Relaxed structures from a DFT study of an O vacancy holding one H in amorphous In-Zn oxide (In:Zn = 1:3)

They can include metastable forms and reference structures, such as a clean host or a free molecule. Learned potentials proposed many of the starting structures, and made any amorphous part.

A periodic cell (HIn18O80Zn54, charge +1), relaxed in r2SCAN:
153
Lattice="12.4215 0 0 0 12.4215 0 0 0 12.4215" pbc="T T T"
In 9.313 1.085 0.078
Zn 7.32 4.179 0.133
O 3.186 7.294 0.181
Zn 1.255 7.707 0.232
O 10.362 6.598 0.308
Zn 4.804 11.124 0.305
Zn 1.004 2.53 0.525
O 1.717 4.447 0.544
O 0.887 9.784 0.497
O 10.313 11.735 0.542
Zn 10.51 4.574 0.63
In 3.76 5.178 0.581
O 5.942 0.352 0.665
O 0.219 0.689 0.739
O 5.418 9.248 0.819
In 4.518 1.828 0.996
In 1.92 12.092 1.449
O 7.641 7.042 1.538
O 2.558 1.729 1.58
O 11.769 3.356 1.576
O 8.743 4.3 1.602
O 8.144 10.682 1.563
O 5.055 3.683 1.707
O 0.487 6.905 1.812
Zn 11.055 7.495 1.836
Zn 6.169 5.843 1.998
O 8.716 1.211 2.075
In 4.006 8.301 2.051
In 7.126 8.984 2.124
O 3.761 11.292 2.093
Zn 7.229 12.341 2.138
Zn 11.623 1.347 2.281
Zn 10.024 10.97 2.311
In 0.632 4.924 2.412
O 4.324 6.253 2.447
Zn 0.549 9.46 2.478
O 11.034 9.312 2.607
Zn 8.761 5.914 2.805
Zn 8.472 2.934 2.954
O 2.284 8.678 3.134
O 1.14 11.235 3.255
Zn 2.19 2.314 3.475
Zn 5.076 3.078 3.5
O 2.362 4.282 3.455
O 10.385 6.577 3.454
O 10.798 12.347 3.486
O 5.573 8.657 3.629
Zn 4.457 12.304 3.612
O 0.395 1.739 3.873
O 7.1 5.743 3.87
O 8.246 8.849 3.854
O 6.413 12.004 3.873
O 6.887 2.537 4.046
O 3.889 1.636 4.129
Zn 2.658 10.355 4.14
Zn 3.806 5.554 4.16
Zn 9.401 0.731 4.422
O 12.338 4.678 4.458
In 10.138 8.528 4.503
Zn 0.125 12.314 4.522
O 9.63 2.718 4.629
Zn 11.59 2.924 4.811
Zn 1.639 7.781 4.778
Zn 5.944 10.258 4.777
Zn 6.782 4.272 5.04
O 4.809 4.218 5.111
In 7.109 7.556 5.058
O 12.161 8.041 5.138
O 4.164 11.05 5.133
Zn 11.325 6.158 5.177
Zn 6.635 0.98 5.253
Zn 1.655 4.515 5.347
O 2.62 6.343 5.609
Zn 3.97 2.625 5.947
O 9.137 7.036 5.917
O 1.999 9.42 5.893
O 10.318 10.018 5.976
O 8.408 0.445 6.06
O 7.055 9.588 6.253
In 12.38 9.784 6.383
O 0.3 11.874 6.372
O 2.212 3.102 6.45
O 5.689 6.893 6.577
O 5.387 1.515 6.751
O 11.277 2.459 6.773
In 9.186 2.762 6.778
O 7.368 3.835 6.809
Zn 3.438 10.372 6.773
In 8.706 10.867 6.932
Zn 3.74 7.354 6.972
O 11.792 5.833 7.067
Zn 11.59 0.644 7.414
Zn 6.494 5.435 7.611
Zn 1.142 5.923 7.767
In 9.646 6.435 7.824
O 4.468 9.072 7.827
Zn 11.674 4.011 7.925
In 6.462 8.457 8.046
Zn 4.381 0.569 8.148
Zn 1.698 2.532 8.193
In 6.531 2.448 8.318
O 9.803 4.376 8.316
O 10.214 11.868 8.284
O 0.297 9.808 8.449
O 3.168 11.532 8.367
O 2.442 7.058 8.475
O 7.634 6.756 8.573
Zn 1.242 11.705 8.58
O 8.551 2.089 8.732
O 0.531 1.104 8.781
O 7.878 9.978 8.798
O 0.909 4.259 8.888
O 3.379 2.052 9.098
O 5.825 4.281 9.124
O 6.009 0.646 9.368
O 10.43 7.536 9.366
Zn 1.024 8.301 9.371
Zn 11.25 10.641 9.443
Zn 4.032 10.083 9.475
Zn 9.316 0.519 9.604
Zn 6.864 11.315 9.834
Zn 9.097 8.793 9.934
Zn 4.221 3.633 10.04
O 5.454 7.482 10.064
In 9.424 3.592 10.263
O 2.585 9.112 10.341
Zn 6.569 5.849 10.363
In 3.428 7.132 10.445
O 0.336 11.569 10.58
Zn 3.344 0.986 10.681
Zn 12.388 1.11 10.734
O 10.492 1.675 10.814
O 3.173 5.054 10.793
O 5.379 10.51 10.772
In 0.987 4.753 10.94
Zn 11.079 6.618 10.906
O 0.673 6.953 10.856
O 10.4 9.898 10.959
O 11.226 4.572 11.134
O 8.305 5.265 11.091
O 8.175 12.189 11.062
H 1.081 2.425 11.187
Zn 6.498 1.221 11.274
Zn 1.872 10.557 11.338
O 4.702 2.256 11.412
Zn 6.035 8.743 11.448
O 7.973 8.694 11.554
O 7.941 2.548 11.671
O 3.051 12.012 11.901
Zn 8.837 10.514 12.091
Zn 8.504 6.918 12.221
Zn 11.742 10.778 12.186
O 5.816 5.43 12.329

A periodic cell (HIn18O80Zn54, charge +1), relaxed in HSE06:
153
Lattice="12.4215 0 0 0 12.4215 0 0 0 12.4215" pbc="T T T"
In 9.308 1.065 0.039
Zn 7.351 4.175 0.134
O 3.19 7.279 0.181
Zn 1.257 7.681 0.234
O 10.366 6.609 0.313
Zn 4.795 11.133 0.314
Zn 0.997 2.534 0.537
O 1.726 4.447 0.538
O 0.853 9.737 0.473
O 10.31 11.726 0.525
Zn 10.511 4.587 0.638
In 3.768 5.173 0.58
O 5.93 0.367 0.664
O 0.216 0.697 0.755
O 5.407 9.252 0.832
In 4.512 1.832 0.985
In 1.925 12.127 1.448
O 7.637 7.058 1.542
O 2.564 1.74 1.577
O 11.777 3.376 1.586
O 8.746 4.303 1.62
O 8.139 10.675 1.564
O 5.02 3.667 1.711
O 0.487 6.875 1.813
Zn 11.068 7.488 1.857
O 8.72 1.22 2.009
Zn 6.175 5.854 2.001
In 4.013 8.286 2.05
In 7.124 8.988 2.13
O 3.75 11.33 2.093
Zn 7.238 12.349 2.128
Zn 11.615 1.352 2.288
Zn 10.026 10.975 2.3
In 0.639 4.915 2.416
O 4.327 6.252 2.436
Zn 0.553 9.485 2.456
O 11.038 9.316 2.617
Zn 8.757 5.926 2.808
Zn 8.494 2.898 2.953
O 2.293 8.682 3.112
O 1.147 11.247 3.23
Zn 2.192 2.32 3.473
Zn 5.083 3.063 3.502
O 2.354 4.286 3.456
O 10.378 6.59 3.468
O 10.779 12.355 3.49
O 5.581 8.652 3.616
Zn 4.464 12.307 3.625
O 0.392 1.746 3.875
O 7.103 5.754 3.878
O 8.25 8.831 3.852
O 6.416 12.008 3.864
O 6.898 2.534 4.043
O 3.884 1.638 4.136
Zn 2.661 10.357 4.119
Zn 3.809 5.555 4.152
Zn 9.439 0.705 4.518
O 12.336 4.684 4.46
In 10.138 8.528 4.504
Zn 0.129 12.314 4.498
O 9.634 2.694 4.661
Zn 11.599 2.931 4.829
Zn 1.637 7.806 4.774
Zn 5.952 10.254 4.764
Zn 6.78 4.268 5.03
O 4.814 4.219 5.096
In 7.122 7.554 5.059
O 12.157 8.05 5.148
O 4.17 11.034 5.122
Zn 11.339 6.169 5.191
Zn 6.642 0.977 5.255
Zn 1.66 4.539 5.341
O 2.631 6.363 5.588
Zn 3.966 2.641 5.942
O 9.147 7.031 5.929
O 1.981 9.449 5.874
O 10.308 9.995 5.989
O 8.38 0.382 6.079
O 7.059 9.563 6.241
O 0.264 11.869 6.347
In 12.37 9.789 6.381
O 2.217 3.144 6.469
O 5.703 6.888 6.57
O 5.387 1.532 6.756
O 11.272 2.473 6.795
In 9.204 2.83 6.796
O 7.379 3.852 6.803
Zn 3.44 10.364 6.761
In 8.7 10.838 6.934
Zn 3.75 7.335 6.972
O 11.811 5.835 7.086
Zn 11.586 0.641 7.414
Zn 6.504 5.442 7.626
Zn 1.153 5.896 7.815
In 9.643 6.45 7.83
O 4.475 9.062 7.82
Zn 11.674 4.027 7.945
In 6.46 8.454 8.024
Zn 4.389 0.58 8.167
Zn 1.7 2.529 8.198
In 6.542 2.453 8.298
O 9.802 4.401 8.333
O 10.203 11.865 8.28
O 0.3 9.803 8.436
O 3.181 11.527 8.355
O 2.454 7.05 8.485
O 7.632 6.778 8.571
Zn 1.256 11.692 8.584
O 8.555 2.115 8.709
O 0.536 1.085 8.769
O 7.855 9.977 8.78
O 0.904 4.243 8.925
O 3.371 2.044 9.105
O 5.829 4.266 9.118
O 6.029 0.664 9.358
O 10.41 7.526 9.375
Zn 1.048 8.306 9.366
Zn 11.251 10.643 9.426
Zn 4.029 10.071 9.466
Zn 9.303 0.537 9.58
Zn 6.853 11.316 9.834
Zn 9.072 8.788 9.93
Zn 4.22 3.627 10.037
O 5.442 7.471 10.083
In 9.424 3.602 10.27
Zn 6.556 5.84 10.381
O 2.592 9.104 10.35
In 3.428 7.125 10.455
O 0.336 11.555 10.576
Zn 3.307 1.002 10.704
Zn 12.377 1.096 10.719
O 10.485 1.68 10.8
O 3.179 5.054 10.797
O 0.677 6.936 10.848
O 5.37 10.514 10.768
Zn 11.083 6.611 10.908
O 10.379 9.903 10.929
In 0.994 4.758 10.958
O 8.173 12.191 11.046
O 11.227 4.564 11.141
O 8.308 5.27 11.092
H 1.118 2.399 11.183
Zn 6.491 1.232 11.268
O 4.686 2.25 11.412
Zn 1.863 10.54 11.36
Zn 6.024 8.752 11.452
O 7.951 2.55 11.644
O 7.962 8.694 11.554
O 3.026 12.007 11.91
Zn 8.83 10.512 12.085
Zn 8.51 6.928 12.234
Zn 11.722 10.747 12.159
O 5.824 5.408 12.349

A periodic cell (HIn18O80Zn54, charge -1), relaxed in r2SCAN:
153
Lattice="12.4215 0 0 0 12.4215 0 0 0 12.4215" pbc="T T T"
In 9.202 1.036 0.068
Zn 7.316 4.173 0.124
O 3.187 7.333 0.177
Zn 1.203 7.422 0.236
O 10.411 6.549 0.307
Zn 1.214 2.589 0.391
O 0.581 9.381 0.407
Zn 4.756 11.069 0.394
O 10.354 11.729 0.477
O 5.864 0.336 0.637
O 0.294 0.81 0.592
O 1.81 4.541 0.636
Zn 10.533 4.526 0.615
In 3.818 5.218 0.562
O 5.445 9.239 0.831
In 4.514 1.88 0.95
O 11.818 3.369 1.545
O 8.125 10.701 1.516
In 1.966 12.123 1.508
O 2.596 1.736 1.641
O 8.754 4.276 1.597
O 7.704 7.05 1.553
O 5.126 3.69 1.716
O 0.479 6.856 1.927
Zn 11.054 7.46 1.85
O 8.608 1.203 2.039
Zn 6.21 5.861 1.994
In 4.008 8.302 2.038
In 7.146 8.985 2.122
Zn 7.147 12.321 2.131
Zn 11.667 1.428 2.162
Zn 10.03 10.965 2.241
In 0.679 4.867 2.446
Zn 0.528 9.386 2.411
O 3.787 11.301 2.382
O 4.365 6.267 2.45
O 10.985 9.293 2.594
Zn 8.774 5.874 2.81
Zn 8.468 2.915 2.955
O 2.289 8.692 3.093
O 1.062 11.183 3.153
O 10.771 12.414 3.338
Zn 5.074 3.121 3.521
O 2.42 4.276 3.499
O 10.367 6.57 3.48
Zn 2.207 2.314 3.569
O 5.582 8.662 3.63
O 0.402 1.717 3.791
Zn 4.515 12.393 3.768
O 7.108 5.757 3.873
O 8.246 8.887 3.852
O 6.478 12.014 3.924
Zn 2.724 10.409 4.04
O 6.891 2.554 4.063
O 3.922 1.705 4.204
Zn 3.846 5.574 4.164
Zn 9.404 0.708 4.382
Zn 0.046 12.283 4.409
O 12.358 4.638 4.475
In 10.134 8.537 4.506
O 9.665 2.694 4.6
Zn 1.64 7.828 4.737
Zn 11.637 2.867 4.825
Zn 5.921 10.266 4.795
Zn 6.802 4.286 5.044
Zn 11.38 6.165 5.13
In 7.108 7.589 5.053
O 12.164 8.055 5.105
O 4.83 4.253 5.167
O 4.185 11.071 5.201
Zn 6.65 1.011 5.294
Zn 1.695 4.566 5.36
O 2.626 6.382 5.568
O 1.996 9.472 5.815
O 9.09 7.097 5.934
O 10.319 10.079 5.902
Zn 3.987 2.654 6.03
O 8.448 0.475 6.052
O 0.239 11.9 6.233
O 2.132 2.999 6.297
O 7.06 9.606 6.251
In 12.398 9.826 6.37
O 5.693 6.916 6.569
O 5.413 1.53 6.78
O 11.309 2.416 6.77
In 9.217 2.685 6.755
O 7.434 3.847 6.79
Zn 3.344 10.439 6.789
In 8.731 10.873 6.928
O 11.733 5.855 7.029
Zn 3.734 7.39 6.955
Zn 11.742 0.592 7.477
Zn 6.556 5.473 7.57
Zn 1.085 5.973 7.718
In 9.653 6.429 7.803
O 4.428 9.098 7.809
Zn 11.641 4.008 7.886
In 6.422 8.5 8.037
Zn 1.656 2.59 8.094
Zn 4.337 0.698 8.348
In 6.569 2.472 8.294
O 9.786 4.359 8.299
O 3.191 11.59 8.342
O 10.238 11.869 8.261
O 2.465 6.994 8.422
O 0.008 9.407 8.369
O 7.642 6.817 8.57
O 8.575 2.054 8.722
O 0.891 4.306 8.767
O 7.862 9.992 8.783
O 0.477 1.238 8.932
O 3.463 2.395 8.872
O 5.982 4.34 9.112
Zn 11.308 10.586 9.339
O 6.033 0.691 9.372
O 10.362 7.413 9.445
Zn 0.949 8.151 9.352
Zn 1.668 12.184 9.358
Zn 3.967 10.123 9.475
Zn 9.319 0.46 9.601
Zn 6.824 11.326 9.812
Zn 9.046 8.725 9.893
Zn 4.349 3.805 9.962
O 5.449 7.487 10.043
In 9.406 3.555 10.248
O 2.512 9.055 10.22
Zn 6.65 5.927 10.336
In 3.409 7.147 10.412
H 2.664 0.343 10.613
O 0.289 11.413 10.59
Zn 2.684 1.94 10.724
O 5.365 10.484 10.729
O 3.245 5.105 10.8
O 0.713 6.744 10.825
O 10.259 9.95 10.822
O 10.422 1.628 10.855
In 1.066 4.497 10.887
Zn 11.125 6.458 10.885
Zn 12.246 0.938 11.009
O 11.207 4.457 11.116
O 8.326 5.252 11.1
O 8.13 12.173 11.05
Zn 6.364 1.251 11.242
O 4.604 2.377 11.381
Zn 6.015 8.75 11.43
Zn 1.762 10.229 11.501
O 7.854 2.532 11.646
O 7.95 8.65 11.552
Zn 8.767 10.505 12.035
Zn 11.594 10.5 12.126
Zn 8.557 6.905 12.228
O 2.955 11.42 12.284
O 5.864 5.486 12.352

A periodic cell (HIn18O80Zn54, charge -1), relaxed in HSE06:
153
Lattice="12.4215 0 0 0 12.4215 0 0 0 12.4215" pbc="T T T"
In 9.2 1.021 0.031
Zn 7.34 4.17 0.121
O 3.194 7.322 0.182
Zn 1.209 7.4 0.237
O 10.414 6.554 0.312
Zn 1.18 2.616 0.43
O 0.568 9.362 0.395
Zn 4.744 11.072 0.414
O 10.344 11.718 0.465
O 5.849 0.349 0.639
O 0.286 0.813 0.597
Zn 10.536 4.533 0.618
O 1.819 4.565 0.646
In 3.824 5.212 0.568
O 5.435 9.24 0.846
In 4.495 1.879 0.933
O 8.117 10.692 1.519
In 1.966 12.143 1.497
O 2.591 1.741 1.632
O 11.833 3.388 1.559
O 8.759 4.279 1.61
O 7.7 7.064 1.556
O 5.09 3.667 1.714
O 0.48 6.855 1.934
Zn 11.059 7.461 1.862
O 8.61 1.211 1.977
Zn 6.214 5.873 1.998
In 4.013 8.284 2.038
In 7.144 8.987 2.128
Zn 7.157 12.331 2.123
Zn 11.67 1.427 2.171
Zn 10.028 10.969 2.234
O 4.368 6.264 2.447
Zn 0.536 9.393 2.393
O 3.776 11.34 2.38
In 0.687 4.881 2.451
O 10.988 9.3 2.602
Zn 8.773 5.886 2.809
Zn 8.487 2.883 2.947
O 2.305 8.697 3.084
O 1.065 11.192 3.124
O 10.755 12.419 3.343
Zn 5.082 3.105 3.518
O 2.411 4.282 3.497
O 10.361 6.584 3.491
Zn 2.21 2.321 3.561
O 5.593 8.656 3.621
O 0.401 1.721 3.799
O 8.25 8.871 3.849
Zn 4.522 12.392 3.781
O 7.115 5.765 3.878
O 6.481 12.021 3.919
Zn 2.728 10.417 4.02
O 6.903 2.552 4.057
O 3.917 1.704 4.204
Zn 3.844 5.574 4.162
Zn 0.056 12.278 4.387
Zn 9.449 0.69 4.463
O 12.355 4.65 4.473
In 10.135 8.54 4.503
O 9.665 2.678 4.62
Zn 1.645 7.856 4.746
Zn 11.643 2.879 4.835
Zn 5.931 10.263 4.784
Zn 6.803 4.279 5.033
O 4.836 4.252 5.148
Zn 11.388 6.18 5.139
In 7.123 7.585 5.052
O 12.16 8.067 5.11
O 4.191 11.054 5.193
Zn 6.667 1.012 5.295
Zn 1.696 4.577 5.349
O 2.629 6.395 5.561
O 1.975 9.506 5.807
O 9.095 7.095 5.944
O 10.305 10.057 5.914
Zn 3.99 2.662 6.017
O 8.44 0.445 6.078
O 7.068 9.595 6.242
O 0.193 11.891 6.215
O 2.141 3.024 6.302
In 12.384 9.825 6.375
O 5.709 6.912 6.56
O 5.421 1.543 6.782
O 11.297 2.429 6.781
In 9.223 2.724 6.766
O 7.439 3.852 6.783
Zn 3.351 10.434 6.782
In 8.73 10.855 6.933
O 11.737 5.862 7.042
Zn 3.745 7.367 6.962
Zn 11.733 0.594 7.474
Zn 6.57 5.476 7.578
Zn 1.084 5.962 7.756
In 9.653 6.439 7.806
O 4.439 9.086 7.801
Zn 11.631 4.024 7.896
In 6.427 8.5 8.014
Zn 1.658 2.596 8.091
In 6.576 2.474 8.283
O 9.774 4.375 8.306
O 3.206 11.584 8.345
O 10.232 11.861 8.261
Zn 4.347 0.701 8.357
O 2.471 6.99 8.434
O 0 9.392 8.362
O 7.636 6.834 8.566
O 8.575 2.075 8.707
O 0.882 4.298 8.781
O 7.847 9.991 8.766
O 0.487 1.226 8.916
O 3.459 2.389 8.872
O 5.982 4.328 9.103
Zn 11.307 10.579 9.335
O 6.049 0.705 9.364
Zn 0.975 8.165 9.352
Zn 1.673 12.178 9.35
O 10.341 7.398 9.453
Zn 3.972 10.104 9.469
Zn 9.314 0.476 9.582
Zn 6.816 11.325 9.811
Zn 9.029 8.719 9.895
Zn 4.351 3.799 9.96
O 5.436 7.476 10.063
In 9.4 3.564 10.249
O 2.525 9.043 10.237
Zn 6.64 5.923 10.342
In 3.41 7.135 10.426
H 2.632 0.336 10.648
O 0.291 11.403 10.585
Zn 2.677 1.943 10.714
O 5.364 10.48 10.724
O 10.42 1.627 10.843
O 3.253 5.102 10.806
O 0.715 6.723 10.821
O 10.25 9.942 10.809
In 1.077 4.485 10.892
Zn 11.13 6.448 10.887
Zn 12.246 0.93 11.004
O 8.13 12.169 11.035
O 11.19 4.446 11.118
O 8.32 5.257 11.098
Zn 6.361 1.259 11.241
O 4.595 2.369 11.375
Zn 6.008 8.756 11.437
Zn 1.759 10.219 11.513
O 7.866 2.535 11.62
O 7.943 8.649 11.554
Zn 8.764 10.502 12.031
Zn 11.585 10.49 12.107
Zn 8.561 6.909 12.238
O 2.944 11.414 12.292
O 5.868 5.466 12.376

A periodic cell (HIn18O80Zn54, charge +1), relaxed in r2SCAN:
153
Lattice="12.4215 0 0 0 12.4215 0 0 0 12.4215" pbc="T T T"
Zn 7.331 4.147 0.152
O 3.227 7.285 0.184
Zn 1.299 7.671 0.227
Zn 1.027 2.442 0.317
O 10.386 6.589 0.277
Zn 4.783 11.14 0.26
O 1.747 4.41 0.53
O 0.918 9.747 0.504
O 10.522 11.774 0.469
O 5.925 0.365 0.644
Zn 10.518 4.567 0.597
In 3.797 5.141 0.574
H 11.749 0.098 0.707
O 5.461 9.264 0.812
O 0.133 0.637 1.041
In 4.418 1.762 1.019
O 11.794 3.358 1.534
O 7.709 7.079 1.548
O 8.233 10.719 1.486
In 1.939 11.997 1.496
O 2.448 1.669 1.6
O 8.769 4.276 1.606
O 5.027 3.614 1.672
O 0.499 6.901 1.808
Zn 11.061 7.485 1.812
O 8.747 1.208 1.977
Zn 6.207 5.919 1.986
In 4.048 8.3 2.038
In 7.179 9.031 2.098
O 3.805 11.247 2.106
Zn 7.246 12.36 2.097
Zn 10.093 11.036 2.254
In 0.678 4.902 2.371
O 4.357 6.243 2.441
Zn 11.548 1.612 2.472
Zn 0.569 9.38 2.501
O 11.04 9.327 2.556
Zn 8.785 5.886 2.802
Zn 8.509 2.877 2.953
O 2.325 8.648 3.136
O 1.153 11.168 3.288
O 2.394 4.28 3.437
O 10.389 6.607 3.442
Zn 2.202 2.314 3.485
Zn 5.118 3.077 3.475
O 10.794 12.405 3.484
O 5.614 8.654 3.603
Zn 4.491 12.285 3.607
O 6.457 12.006 3.844
O 7.12 5.757 3.861
O 8.25 8.933 3.857
O 0.419 1.769 3.977
O 3.922 1.624 4.087
O 6.922 2.527 4.053
Zn 3.839 5.545 4.153
Zn 2.694 10.313 4.16
O 12.359 4.695 4.422
In 10.147 8.561 4.469
Zn 0.143 12.309 4.491
Zn 9.445 0.668 4.552
O 9.672 2.68 4.636
Zn 1.669 7.77 4.785
Zn 5.99 10.26 4.75
Zn 11.634 2.97 4.917
Zn 6.792 4.281 5.023
In 7.122 7.577 5.04
O 4.826 4.195 5.097
Zn 11.363 6.186 5.138
O 12.185 8.07 5.089
O 4.204 11.031 5.12
Zn 6.62 0.971 5.266
Zn 1.681 4.529 5.319
O 2.644 6.332 5.611
Zn 3.99 2.591 5.931
O 9.141 7.068 5.883
O 2.038 9.396 5.92
O 10.335 10.024 5.966
O 8.376 0.416 6.1
O 7.058 9.573 6.25
O 0.306 11.865 6.344
O 2.215 3.079 6.381
In 12.405 9.782 6.375
O 5.696 6.9 6.571
O 5.368 1.486 6.785
O 11.277 2.474 6.82
In 9.194 2.81 6.777
O 7.37 3.861 6.8
Zn 3.471 10.412 6.775
In 8.704 10.833 6.939
O 11.806 5.841 7.032
Zn 3.743 7.383 6.969
Zn 11.592 0.626 7.377
Zn 6.499 5.455 7.624
Zn 1.158 5.932 7.742
In 9.658 6.452 7.777
O 4.47 9.084 7.839
Zn 11.671 4.045 7.96
In 6.452 8.461 8.044
Zn 1.694 2.54 8.121
Zn 4.338 0.624 8.344
In 6.539 2.453 8.29
O 9.798 4.403 8.3
O 10.216 11.859 8.254
O 0.292 9.81 8.449
O 3.161 11.534 8.365
O 2.442 7.075 8.469
O 7.66 6.784 8.569
Zn 1.246 11.692 8.598
O 0.535 1.096 8.724
O 8.562 2.105 8.71
O 7.865 9.981 8.802
O 0.928 4.268 8.865
O 3.301 2.092 9.13
O 5.838 4.28 9.132
O 10.455 7.52 9.333
O 6.038 0.687 9.405
Zn 1.031 8.305 9.368
Zn 11.24 10.668 9.429
Zn 4.017 10.104 9.478
Zn 9.337 0.533 9.561
Zn 9.053 8.713 9.878
Zn 6.866 11.344 9.855
Zn 4.208 3.628 10.013
O 5.46 7.464 10.062
In 9.413 3.592 10.245
Zn 6.564 5.834 10.385
In 3.428 7.142 10.441
O 2.576 9.126 10.358
Zn 0.058 1.224 10.649
O 0.292 11.578 10.6
O 10.512 1.689 10.782
O 3.199 5.072 10.787
O 5.376 10.515 10.77
Zn 2.761 1.363 10.919
In 1.016 4.721 10.931
Zn 11.103 6.597 10.871
O 0.696 6.934 10.852
O 10.367 9.826 10.906
O 8.258 12.129 11.027
O 11.232 4.56 11.102
O 8.307 5.247 11.095
Zn 6.336 1.315 11.274
Zn 1.879 10.613 11.317
Zn 6.028 8.739 11.435
O 4.529 2.275 11.451
O 7.967 8.659 11.523
O 7.884 2.527 11.622
Zn 8.836 10.469 12.025
O 2.987 12.062 11.966
Zn 11.729 10.455 12.101
Zn 8.52 6.902 12.213
In 9.275 1.049 12.412
O 5.86 5.441 12.373

A periodic cell (HIn18O80Zn54, charge +1), relaxed in HSE06:
153
Lattice="12.4215 0 0 0 12.4215 0 0 0 12.4215" pbc="T T T"
Zn 7.363 4.145 0.152
O 3.229 7.273 0.186
Zn 1.297 7.644 0.228
Zn 1.018 2.461 0.337
O 10.39 6.6 0.281
Zn 4.781 11.144 0.269
O 1.748 4.426 0.533
O 0.882 9.7 0.474
O 10.52 11.781 0.466
O 5.913 0.378 0.645
Zn 10.522 4.578 0.602
In 3.796 5.14 0.58
H 11.757 0.096 0.716
O 5.45 9.264 0.825
O 0.134 0.632 1.045
In 4.413 1.769 1
O 11.801 3.371 1.546
O 7.697 7.086 1.545
O 8.226 10.708 1.489
In 1.956 12.037 1.498
O 2.456 1.684 1.597
O 8.774 4.282 1.619
O 4.98 3.602 1.684
O 0.5 6.877 1.811
Zn 11.075 7.482 1.828
O 8.739 1.217 1.938
Zn 6.208 5.919 1.993
In 4.054 8.286 2.04
In 7.176 9.026 2.101
O 3.801 11.286 2.111
Zn 7.246 12.361 2.09
Zn 10.093 11.035 2.247
In 0.677 4.9 2.382
O 4.358 6.244 2.433
Zn 11.553 1.61 2.471
Zn 0.578 9.409 2.471
O 11.048 9.333 2.568
Zn 8.783 5.904 2.801
Zn 8.514 2.862 2.95
O 2.333 8.655 3.117
O 1.162 11.184 3.257
O 2.379 4.287 3.441
O 10.386 6.617 3.449
Zn 2.202 2.323 3.486
Zn 5.117 3.055 3.481
O 10.773 12.414 3.481
O 5.625 8.647 3.59
Zn 4.497 12.289 3.628
O 8.261 8.898 3.846
O 6.458 12.007 3.841
O 7.126 5.761 3.867
O 0.414 1.776 3.975
O 3.91 1.623 4.101
O 6.926 2.527 4.053
Zn 3.836 5.546 4.145
Zn 2.694 10.319 4.142
O 12.351 4.7 4.43
In 10.153 8.558 4.468
Zn 0.135 12.307 4.46
Zn 9.456 0.672 4.591
O 9.669 2.677 4.661
Zn 5.992 10.25 4.74
Zn 1.667 7.797 4.784
Zn 11.64 2.973 4.933
Zn 6.783 4.278 5.021
In 7.144 7.568 5.038
O 4.826 4.196 5.081
O 12.181 8.075 5.103
O 4.208 11.014 5.117
Zn 11.364 6.194 5.154
Zn 6.63 0.968 5.269
Zn 1.681 4.552 5.316
O 2.654 6.353 5.592
Zn 3.983 2.608 5.931
O 9.163 7.047 5.889
O 2.015 9.43 5.899
O 10.322 9.991 5.984
O 8.36 0.363 6.1
O 7.072 9.552 6.232
O 0.258 11.86 6.306
O 2.216 3.117 6.401
In 12.392 9.789 6.373
O 5.72 6.891 6.563
O 5.372 1.507 6.787
O 11.268 2.484 6.836
In 9.206 2.867 6.79
O 7.378 3.874 6.798
Zn 3.468 10.395 6.769
In 8.704 10.818 6.934
Zn 3.764 7.349 6.972
O 11.822 5.842 7.053
Zn 11.592 0.622 7.375
Zn 6.527 5.465 7.648
Zn 1.163 5.912 7.793
In 9.665 6.47 7.786
O 4.483 9.067 7.829
Zn 11.668 4.056 7.971
In 6.461 8.464 8.012
Zn 1.699 2.538 8.13
Zn 4.349 0.625 8.342
In 6.545 2.458 8.277
O 9.794 4.426 8.314
O 10.206 11.861 8.254
O 0.295 9.805 8.437
O 3.177 11.524 8.359
O 2.459 7.064 8.478
O 7.669 6.82 8.56
Zn 1.265 11.678 8.626
O 0.544 1.077 8.71
O 8.561 2.13 8.69
O 7.848 9.985 8.779
O 0.92 4.253 8.895
O 3.307 2.085 9.127
O 5.842 4.269 9.129
O 10.44 7.516 9.346
O 6.055 0.699 9.391
Zn 1.058 8.311 9.362
Zn 11.239 10.663 9.411
Zn 9.32 0.55 9.543
Zn 4.023 10.083 9.469
Zn 6.858 11.343 9.849
Zn 9.033 8.713 9.876
Zn 4.207 3.623 10.012
O 5.447 7.446 10.085
In 9.409 3.602 10.248
Zn 6.533 5.814 10.42
O 2.588 9.116 10.363
In 3.427 7.13 10.453
Zn 0.036 1.216 10.627
O 0.301 11.562 10.588
O 10.496 1.695 10.772
O 3.201 5.067 10.796
O 0.703 6.914 10.842
O 5.374 10.513 10.766
Zn 2.763 1.36 10.917
In 1.021 4.718 10.945
Zn 11.111 6.589 10.873
O 10.345 9.843 10.885
O 8.249 12.136 11.019
O 11.229 4.552 11.107
O 8.303 5.253 11.092
Zn 6.343 1.317 11.268
Zn 1.874 10.586 11.347
O 4.532 2.265 11.443
Zn 6.022 8.744 11.439
O 7.959 8.661 11.524
O 7.898 2.529 11.606
Zn 8.824 10.472 12.021
O 2.974 12.05 11.974
Zn 11.712 10.466 12.077
Zn 8.527 6.91 12.22
In 9.274 1.042 12.391
O 5.86 5.407 12.394
